Relaxed crystal structures

NaCrTe2 (Fd-3m), relaxed in r2SCAN+rVV10:
{"group": "Fd-3m", "origin": 2, "cell": {"a": 11.771}, "sites": [["Na", "16c", 0, 0, 0], ["Cr", "16d", 0.5, 0.5, 0.5], ["Te", "32e", 0.2637, 0.2637, 0.2637]]}

MgCr2Te4 (Fd-3m), relaxed in r2SCAN+rVV10:
{"group": "Fd-3m", "origin": 2, "cell": {"a": 11.572}, "sites": [["Mg", "8a", 0.125, 0.125, 0.125], ["Cr", "16d", 0.5, 0.5, 0.5], ["Te", "32e", 0.2626, 0.2626, 0.2626]]}

LiCrTe2 (Fd-3m), relaxed in r2SCAN+rVV10:
{"group": "Fd-3m", "origin": 2, "cell": {"a": 11.411}, "sites": [["Li", "16c", 0, 0, 0], ["Cr", "16d", 0.5, 0.5, 0.5], ["Te", "32e", 0.258, 0.258, 0.258]]}

KCrTe2 (Fd-3m), relaxed in r2SCAN+rVV10:
{"group": "Fd-3m", "origin": 2, "cell": {"a": 12.233}, "sites": [["K", "16c", 0, 0, 0], ["Cr", "16d", 0.5, 0.5, 0.5], ["Te", "32e", 0.2698, 0.2698, 0.2698]]}

CdCr2Te4 (Fd-3m), relaxed in r2SCAN+rVV10:
{"group": "Fd-3m", "origin": 2, "cell": {"a": 11.603}, "sites": [["Cd", "8a", 0.125, 0.125, 0.125], ["Cr", "16d", 0.5, 0.5, 0.5], ["Te", "32e", 0.2637, 0.2637, 0.2637]]}

SrCr2Te4 (Imma), relaxed in r2SCAN+rVV10:
{"group": "Imma", "cell": {"a": 8.344, "b": 8.457, "c": 11.736}, "sites": [["Sr", "4a", 0, 0, 0], ["Cr", "4b", 0, 0, 0.5], ["Cr", "4d", 0.25, 0.25, 0.75], ["Te", "8h", 0, 0.975, 0.2674], ["Te", "8i", 0.2856, 0.25, 0.9902]]}

Mg2Cr3MoTe8 (R-3m), relaxed in r2SCAN+rVV10:
{"group": "R-3m", "cell": {"a": 8.209, "c": 20.242}, "sites": [["Mg", "6c", 0, 0, 0.1261], ["Cr", "9e", 0.5, 0, 0], ["Mo", "3b", 0, 0, 0.5], ["Te", "6c", 0, 0, 0.263], ["Te", "18h", 0.8483, 0.1517, 0.411]]}

MnCr2Te4 (Fd-3m), relaxed in r2SCAN+rVV10:
{"group": "Fd-3m", "origin": 2, "cell": {"a": 11.465}, "sites": [["Mn", "8a", 0.125, 0.125, 0.125], ["Cr", "16d", 0.5, 0.5, 0.5], ["Te", "32e", 0.2602, 0.2602, 0.2602]]}

MnScCrTe4 (Imma), relaxed in r2SCAN+rVV10:
{"group": "Imma", "cell": {"a": 8.24, "b": 8.315, "c": 11.759}, "sites": [["Mn", "4e", 0, 0.25, 0.1251], ["Cr", "4b", 0, 0, 0.5], ["Sc", "4d", 0.25, 0.25, 0.75], ["Te", "8h", 0, 0.9933, 0.2631], ["Te", "8i", 0.2727, 0.25, 0.9972]]}

CaCr2Te4 (Fd-3m), relaxed in r2SCAN+rVV10:
{"group": "Fd-3m", "origin": 2, "cell": {"a": 11.952}, "sites": [["Ca", "8a", 0.125, 0.125, 0.125], ["Cr", "16d", 0.5, 0.5, 0.5], ["Te", "32e", 0.2679, 0.2679, 0.2679]]}

TlCrTe2 (Fd-3m), relaxed in r2SCAN+rVV10:
{"group": "Fd-3m", "origin": 2, "cell": {"a": 12.107}, "sites": [["Tl", "16c", 0, 0, 0], ["Cr", "16d", 0.5, 0.5, 0.5], ["Te", "32e", 0.2678, 0.2678, 0.2678]]}
